Relaxed structures: F-43m BP(110) on I-4 BPO4(100)

2 cells of BP(110) on 1 of BPO4(100), with [001] along [010]; the film is strained by +3.9% and −4.8% in the plane and +1.1% along its normal. The learned potential PET-MAD placed the film on the substrate, for up to three pairs of terminations. DFT then relaxed up to 6 Å on each side of the interface, with the rest of the substrate held and the rest of the film rigid, and the same atoms of each slab alone.

The interface (37 B, 36 O and 37 P atoms), relaxed in r2SCAN+rVV10:
110
Lattice="4.3084 0 0 0 6.6485 0 0 0 56" pbc="T T F"
O 2.772 2.576 6.785
O 0.926 0.884 7.389
P 2.16 1.774 7.819
B 0.087 0.277 8.278
O 3.114 0.647 8.48
O 0.59 5.855 9.008
O 1.556 2.471 9.086
O 3.186 4.144 9.497
B 2.149 3.299 10.091
P 4.288 4.974 10.134
O 1.113 4.141 10.718
O 2.775 2.506 11.165
O 3.686 5.829 11.249
O 1.037 0.816 11.665
B 4.308 0 12.292
P 2.155 1.666 12.282
O 3.267 0.819 12.909
O 0.619 5.829 13.331
O 1.535 2.505 13.403
O 3.196 4.143 13.825
B 2.154 3.324 14.444
P 0 4.986 14.444
O 1.113 4.143 15.063
O 2.773 2.505 15.486
O 3.689 5.829 15.557
O 1.042 0.819 15.979
B 0 0 16.598
P 2.154 1.662 16.598
O 3.267 0.819 17.218
O 0.619 5.829 17.64
O 1.535 2.505 17.711
O 3.196 4.143 18.133
B 2.154 3.324 18.753
P 0 4.986 18.753
O 1.113 4.143 19.372
O 2.773 2.505 19.794
O 3.689 5.829 19.865
O 1.042 0.819 20.287
B 4.272 0.014 20.941
P 2.14 1.694 20.898
O 3.242 0.858 21.542
O 1.554 2.662 21.895
O 0.47 5.901 22.098
O 2.744 4.654 22.815
B 1.897 3.465 23.064
P 4.138 5.114 23.262
O 0.629 3.864 23.552
O 2.489 2.616 24.052
O 4.272 5.802 24.628
O 0.315 1.486 24.817
O 2.472 0.417 25.145
P 1.785 1.784 25.107
B 3.882 0.321 25.361
O 2.002 2.464 26.445
P 0.101 0.498 27.444
P 4.261 3.926 27.482
B 1.102 2.288 27.607
B 0.947 5.484 27.911
B 3.294 0.559 29.156
P 2.225 2.235 29.201
B 3.303 3.901 29.217
P 2.254 5.542 29.256
P 0.087 0.572 30.8
B 1.161 2.227 30.83
P 0.087 3.889 30.826
B 1.143 5.559 30.863
B 3.31 0.574 32.435
P 2.244 2.232 32.446
B 3.315 3.893 32.448
P 2.249 5.559 32.454
P 0.093 0.571 34.059
B 1.158 2.234 34.06
P 0.093 3.895 34.059
B 1.158 5.558 34.06
B 3.312 0.571 35.678
P 2.247 2.233 35.677
B 3.312 3.896 35.678
P 2.247 5.558 35.677
P 0.093 0.571 37.294
B 1.158 2.234 37.295
P 0.093 3.895 37.294
B 1.158 5.558 37.295
B 3.312 0.571 38.912
P 2.247 2.233 38.911
B 3.312 3.896 38.912
P 2.247 5.558 38.911
P 0.093 0.571 40.529
B 1.158 2.234 40.529
P 0.093 3.895 40.529
B 1.158 5.558 40.529
B 3.312 0.571 42.147
P 2.247 2.233 42.146
B 3.312 3.896 42.147
P 2.247 5.558 42.146
P 0.093 0.571 43.763
B 1.158 2.234 43.764
P 0.093 3.895 43.763
B 1.158 5.558 43.764
B 3.311 0.573 45.369
P 2.243 2.235 45.388
B 3.311 3.897 45.369
P 2.243 5.559 45.388
P 0.105 0.573 46.996
B 1.16 2.235 47.029
P 0.105 3.898 46.996
B 1.16 5.559 47.029
B 3.072 0.576 48.325
B 3.072 3.901 48.325
P 2.167 2.237 48.787
P 2.167 5.561 48.787

The strained slab of F-43m BP(110) alone (28 B and 28 P atoms), relaxed in r2SCAN+rVV10:
56
Lattice="4.3084 0 0 0 6.6485 0 0 0 34.56" pbc="T T F"
P 4.29 0.974 6.582
P 4.29 4.298 6.581
B 0.892 2.636 7.061
B 0.892 5.96 7.062
B 3.303 0.974 8.363
P 2.245 2.636 8.385
B 3.304 4.298 8.361
P 2.246 5.959 8.385
P 0.082 0.973 9.991
B 1.148 2.636 10.018
P 0.081 4.298 9.991
B 1.148 5.96 10.018
B 3.308 0.973 11.617
P 2.242 2.635 11.623
B 3.308 4.297 11.618
P 2.242 5.96 11.623
P 0.085 0.973 13.234
B 1.151 2.635 13.235
P 0.085 4.297 13.234
B 1.151 5.959 13.235
B 3.305 0.973 14.852
P 2.24 2.635 14.851
B 3.305 4.297 14.852
P 2.24 5.959 14.851
P 0.085 0.973 16.469
B 1.151 2.635 16.469
P 0.085 4.297 16.469
B 1.151 5.959 16.469
B 3.305 0.973 18.087
P 2.24 2.635 18.086
B 3.305 4.297 18.087
P 2.24 5.959 18.086
P 0.085 0.973 19.703
B 1.151 2.635 19.704
P 0.085 4.297 19.703
B 1.151 5.959 19.704
B 3.305 0.973 21.321
P 2.24 2.635 21.321
B 3.305 4.297 21.321
P 2.24 5.959 21.321
P 0.085 0.973 22.938
B 1.151 2.635 22.939
P 0.085 4.297 22.938
B 1.151 5.959 22.939
B 3.303 0.975 24.543
B 3.303 4.299 24.543
P 2.235 2.637 24.563
P 2.235 5.961 24.563
P 0.098 0.975 26.17
B 1.153 2.637 26.204
P 0.098 4.299 26.17
B 1.153 5.961 26.204
B 3.064 0.978 27.499
B 3.064 4.302 27.499
P 2.159 2.639 27.962
P 2.159 5.963 27.962
